Relaxed structures: La0.5Bi0.5ScO3/La0.5Y0.5ScO3 on KNbO3(001)

Each layer is strained to the substrate's lattice, and an alloy is one ordered cell. In a superlattice, the layers' middles were held while the interfaces relaxed.

Bulk La0.5Bi0.5ScO3, strained in its (001) plane, started from a⁻a⁻c⁻ tilts (La0.5Bi0.5ScO3), relaxed in r2SCAN:
{"group": "P2/c", "cell": {"a": 5.652, "b": 5.652, "c": 8.176, "beta": 91.18}, "sites": [["Bi", "2e", 0, 0.0016, 0.25], ["La", "2f", 0.5, 0.4973, 0.25], ["O", "2e", 0, 0.4018, 0.75], ["O", "2f", 0.5, 0.0863, 0.75], ["O", "4g", 0.2045, 0.2049, 0.0526], ["O", "4g", 0.2992, 0.3009, 0.4578], ["Sc", "2c", 0, 0.5, 0], ["Sc", "2d", 0.5, 0, 0]]}

A superlattice of the two layers (6 Bi, 12 La, 72 O, 24 Sc and 6 Y atoms), relaxed in r2SCAN:
120
Lattice="5.652 0 0 0 5.652 0 0 0 48.5387" pbc="T T T"
Sc 5.643 0.037 0.002
O 3.857 1.055 0.341
O 4.526 3.932 0.494
O 0.525 0.157 2.04
Bi 5.598 2.679 2.021
O 2.202 2.975 2.039
La 2.87 5.422 2.064
O 4.534 3.938 3.576
O 3.892 1.079 3.753
Sc 0.002 0.006 4.086
Sc 2.825 2.821 4.089
O 1.743 4.554 4.439
O 1.123 1.705 4.596
La 2.786 0.22 6.132
O 3.447 2.699 6.13
Bi 0.062 3.014 6.129
O 5.13 5.464 6.13
O 1.119 1.71 7.668
O 1.747 4.561 7.829
Sc 0 0 8.174
Sc 2.826 2.826 8.174
O 3.905 1.091 8.519
O 4.533 3.942 8.68
O 0.523 0.184 10.218
Bi 5.593 2.641 10.218
O 2.205 2.956 10.218
La 2.868 5.431 10.218
O 4.533 3.942 11.755
O 3.905 1.091 11.916
Sc 0 0 12.261
Sc 2.826 2.826 12.261
O 1.747 4.561 12.606
O 1.119 1.71 12.767
La 2.784 0.221 14.305
O 3.447 2.696 14.305
Bi 0.059 3.011 14.305
O 5.129 5.468 14.305
O 1.12 1.71 15.839
O 1.749 4.562 16.001
Sc 0 -0.001 16.343
Sc 2.826 2.826 16.344
O 3.907 1.093 16.687
O 4.533 3.941 16.846
O 0.522 0.188 18.383
Bi 5.589 2.636 18.384
O 2.206 2.952 18.383
La 2.865 5.432 18.38
O 4.529 3.947 19.915
O 3.911 1.1 20.069
Sc 2.827 2.832 20.42
Sc 5.65 5.646 20.423
O 1.76 4.574 20.754
O 1.118 1.715 20.93
La 2.782 0.231 22.441
O 3.45 2.677 22.465
Bi 0.052 2.975 22.484
O 5.126 5.494 22.465
O 1.126 1.72 24.008
O 1.796 4.598 24.161
Sc 2.835 2.834 24.528
Sc 0.01 5.616 24.498
O 4.011 1.172 24.943
O 4.561 3.927 25.027
O 0.56 0.314 26.503
Y 5.557 2.519 26.518
O 2.12 2.969 26.503
La 2.874 5.405 26.489
O 4.545 3.925 27.986
O 3.978 1.15 28.065
Sc 2.828 2.83 28.503
Sc 0 5.647 28.502
O 1.686 4.511 28.935
O 1.106 1.729 29.015
La 2.776 0.261 30.501
O 3.537 2.664 30.503
Y 0.089 3.111 30.502
O 5.093 5.331 30.503
O 1.106 1.728 31.982
O 1.685 4.512 32.067
Sc 0 0 32.502
Sc 2.826 2.826 32.502
O 3.967 1.14 32.937
O 4.546 3.924 33.022
O 0.558 0.32 34.506
Y 5.562 2.54 34.506
O 2.115 2.987 34.506
La 2.876 5.391 34.506
O 4.546 3.924 35.991
O 3.967 1.14 36.076
Sc 0 0 36.511
Sc 2.826 2.826 36.511
O 1.685 4.512 36.946
O 1.106 1.728 37.031
La 2.776 0.261 38.516
O 3.537 2.665 38.516
Y 0.09 3.112 38.516
O 5.094 5.332 38.516
O 1.105 1.729 40
O 1.684 4.512 40.085
Sc 0 0.001 40.52
Sc 2.825 2.826 40.52
O 3.965 1.14 40.955
O 4.545 3.925 41.041
O 0.558 0.322 42.524
Y 5.562 2.543 42.524
O 2.114 2.989 42.524
La 2.877 5.392 42.525
O 4.545 3.926 44.011
O 3.967 1.142 44.093
Sc 0 0.007 44.529
Sc 2.824 2.824 44.528
O 1.108 1.727 45.048
O 1.674 4.503 44.968
La 2.777 0.247 46.546
O 3.532 2.683 46.532
Y 0.096 3.133 46.517
O 5.093 5.339 46.532
O 1.092 1.725 48.01
O 1.643 4.481 48.095
Sc 2.817 2.818 48.511
